Relaxed structures: F-43m CuI(110) on Pm-3m LaAlO3(110)

3 cells of CuI(110) on 4 of LaAlO3(110), with [1-1-2] along [001]; the film is strained by +3.0% and +3.0% in the plane and −2.4% along its normal. The learned potential PET-MAD placed the film on the substrate, for up to three pairs of terminations. DFT then relaxed up to 6 Å on each side of the interface, with the rest of the substrate held and the rest of the film rigid, and the same atoms of each slab alone.

The interface (28 Al, 27 Cu, 27 I, 28 La and 84 O atoms), relaxed in r2SCAN+rVV10:
194
Lattice="7.5497 0 0 0 10.6769 0 0 0 50.4" pbc="T T F"
O 1.888 4.324 6.91
O 5.663 4.324 6.91
O 1.888 9.662 6.91
O 5.663 9.662 6.91
O 0.001 2.528 7.811
O 3.776 2.528 7.811
O 0.001 7.867 7.811
O 3.776 7.867 7.811
La 0.001 5.275 7.875
La 3.776 5.275 7.875
La 0.001 10.613 7.875
La 3.776 10.613 7.875
Al 1.889 2.824 7.984
Al 5.664 2.824 7.984
Al 1.889 8.163 7.984
Al 5.664 8.163 7.984
O 1.889 1.278 9.119
O 5.664 1.278 9.119
O 1.889 6.617 9.119
O 5.664 6.617 9.119
O 1.887 3.895 9.436
O 5.662 3.895 9.436
O 1.887 9.234 9.436
O 5.662 9.234 9.436
O 0 0.019 10.595
Al 1.888 0.003 10.594
O 3.775 0.019 10.595
Al 5.663 0.003 10.594
La 3.773 2.647 10.62
La 7.548 2.647 10.62
Al 1.888 5.342 10.594
Al 5.663 5.342 10.594
O 0 5.357 10.595
O 3.775 5.357 10.595
La 3.773 7.986 10.62
La 7.548 7.986 10.62
O 1.888 1.38 11.888
O 5.663 1.38 11.888
O 1.888 6.718 11.888
O 5.663 6.718 11.888
O 1.89 4.064 12.002
O 5.664 4.064 12.002
O 1.89 9.403 12.002
O 5.664 9.403 12.002
La 0 0 13.27
La 3.775 0 13.27
O 0 2.669 13.27
Al 1.887 2.669 13.27
O 3.775 2.669 13.27
Al 5.662 2.669 13.27
La 0 5.338 13.27
La 3.775 5.338 13.27
O 0 8.008 13.27
Al 1.887 8.008 13.27
O 3.775 8.008 13.27
Al 5.662 8.008 13.27
O 1.887 1.335 14.605
O 5.662 1.335 14.605
O 1.887 4.004 14.605
O 5.662 4.004 14.605
O 1.887 6.673 14.605
O 5.662 6.673 14.605
O 1.887 9.342 14.605
O 5.662 9.342 14.605
O 0 0 15.94
Al 1.887 0 15.94
O 3.775 0 15.94
Al 5.662 0 15.94
La 0 2.669 15.94
La 3.775 2.669 15.94
O 0 5.338 15.94
Al 1.887 5.338 15.94
O 3.775 5.338 15.94
Al 5.662 5.338 15.94
La 0 8.008 15.94
La 3.775 8.008 15.94
O 1.887 1.335 17.274
O 5.662 1.335 17.274
O 1.887 4.004 17.274
O 5.662 4.004 17.274
O 1.887 6.673 17.274
O 5.662 6.673 17.274
O 1.887 9.342 17.274
O 5.662 9.342 17.274
La 0 0 18.609
La 3.775 0 18.609
O 0 2.669 18.609
Al 1.887 2.669 18.609
O 3.775 2.669 18.609
Al 5.662 2.669 18.609
La 0 5.338 18.609
La 3.775 5.338 18.609
O 0 8.008 18.609
Al 1.887 8.008 18.609
O 3.775 8.008 18.609
Al 5.662 8.008 18.609
O 1.878 4.102 19.844
O 5.668 4.04 19.909
O 1.873 9.434 19.857
O 5.674 9.382 19.912
O 1.857 1.413 20.034
O 5.692 1.369 19.996
O 5.682 6.707 19.993
O 1.868 6.751 20.026
O 3.773 0.057 21.241
Al 5.649 0.006 21.305
La 3.792 2.642 21.273
La 7.537 2.655 21.269
Al 1.895 5.33 21.285
Al 5.652 5.337 21.3
O 7.548 5.344 21.327
O 3.774 5.377 21.256
La 0.003 8.002 21.265
La 3.774 7.979 21.262
Al 1.899 10.674 21.304
O 7.548 0.002 21.36
O 1.933 3.831 22.374
O 1.957 9.181 22.396
O 5.617 3.932 22.512
O 5.576 9.294 22.519
O 1.926 1.202 22.842
O 5.626 1.279 22.784
O 1.908 6.547 22.811
O 5.63 6.612 22.763
Al 1.884 2.802 23.847
Al 5.635 8.105 23.846
O 0.008 2.556 23.923
Al 5.67 2.801 23.917
O 0.005 7.953 23.866
Al 1.901 8.159 23.875
La 0.017 5.321 24.011
O 3.771 2.569 24.076
La 3.744 5.287 24.088
O 3.75 7.848 24.054
La 3.79 10.644 24.104
La 7.541 10.638 24.056
O 1.815 4.285 24.876
O 1.891 9.703 24.904
O 5.736 4.268 25.059
O 5.665 9.376 25.11
I 5.992 1.251 26.912
Cu 5.841 8.7 26.859
Cu 5.812 3.975 26.986
I 0.809 7.552 26.988
I 3.274 4.449 27.461
Cu 1.644 5.981 28.813
I 2.371 0.468 28.878
Cu 2.338 8.5 28.926
I 4.89 7.816 29.001
Cu 7.543 1.353 29.057
Cu 5.039 5.126 29.119
I 7.366 4.085 29.17
Cu 3.615 1.394 30.957
I 6.15 0.599 31.107
I 1.116 7.725 31.141
Cu 6.197 8.68 31.093
I 3.686 4.062 31.215
Cu 1.307 5.116 31.158
I 2.434 0.58 33.175
Cu 7.522 1.507 33.174
I 7.467 4.139 33.175
Cu 5.006 5.066 33.174
I 4.95 7.698 33.175
Cu 2.489 8.625 33.174
I 6.209 0.58 35.24
Cu 3.748 1.507 35.239
I 3.692 4.139 35.24
Cu 1.231 5.066 35.239
I 1.176 7.698 35.24
Cu 6.264 8.625 35.239
I 2.434 0.58 37.305
Cu 7.522 1.507 37.304
I 7.467 4.139 37.305
Cu 5.006 5.066 37.304
I 4.95 7.698 37.305
Cu 2.489 8.625 37.304
I 6.141 0.53 39.292
I 3.624 4.089 39.292
I 1.108 7.648 39.292
Cu 3.712 1.481 39.512
Cu 1.195 5.04 39.512
Cu 6.228 8.599 39.512
I 2.283 0.455 41.397
I 7.316 4.014 41.397
I 4.799 7.573 41.397
Cu 7.344 1.352 41.46
Cu 4.827 4.911 41.46
Cu 2.311 8.47 41.46
Cu 4.201 1.85 42.384
Cu 1.685 5.409 42.384
Cu 6.718 8.968 42.384
I 6.071 0.502 43.5
I 3.555 4.061 43.5
I 1.038 7.62 43.5

The strained slab of F-43m CuI(110) alone (27 Cu and 27 I atoms), relaxed in r2SCAN+rVV10:
54
Lattice="7.5497 0 0 0 10.6769 0 0 0 30.24" pbc="T T F"
I 5.871 0.68 6.881
I 3.343 4.245 6.874
I 0.823 7.806 6.884
Cu 4.018 2.085 8.063
Cu 1.482 5.639 8.063
Cu 6.532 9.209 8.113
I 2.336 0.311 8.94
Cu 7.422 0.987 8.867
Cu 4.898 4.547 8.856
I 4.845 7.42 8.94
Cu 2.385 8.098 8.858
I 7.362 3.865 8.95
Cu 3.663 1.504 10.786
Cu 1.136 5.065 10.794
Cu 6.17 8.614 10.787
I 6.104 0.525 11.066
I 3.587 4.087 11.063
I 1.071 7.647 11.065
I 2.411 0.582 13.04
Cu 7.499 1.509 13.039
I 7.444 4.141 13.04
Cu 4.983 5.068 13.039
I 4.928 7.7 13.04
Cu 2.466 8.627 13.039
I 6.186 0.582 15.106
Cu 3.725 1.509 15.105
I 3.669 4.141 15.106
Cu 1.208 5.068 15.105
I 1.153 7.7 15.106
Cu 6.241 8.627 15.105
I 2.411 0.582 17.171
Cu 7.499 1.509 17.17
I 7.444 4.141 17.171
Cu 4.983 5.068 17.17
I 4.928 7.7 17.171
Cu 2.466 8.627 17.17
I 6.118 0.533 19.158
I 3.602 4.092 19.158
I 1.085 7.65 19.158
Cu 3.689 1.483 19.378
Cu 1.172 5.042 19.378
Cu 6.205 8.601 19.378
I 2.26 0.457 21.262
Cu 7.321 1.355 21.326
I 7.293 4.016 21.262
Cu 4.804 4.913 21.326
I 4.776 7.575 21.262
Cu 2.288 8.473 21.326
Cu 4.178 1.853 22.25
Cu 1.662 5.411 22.25
Cu 6.695 8.97 22.25
I 6.048 0.504 23.366
I 3.532 4.063 23.366
I 1.015 7.622 23.366
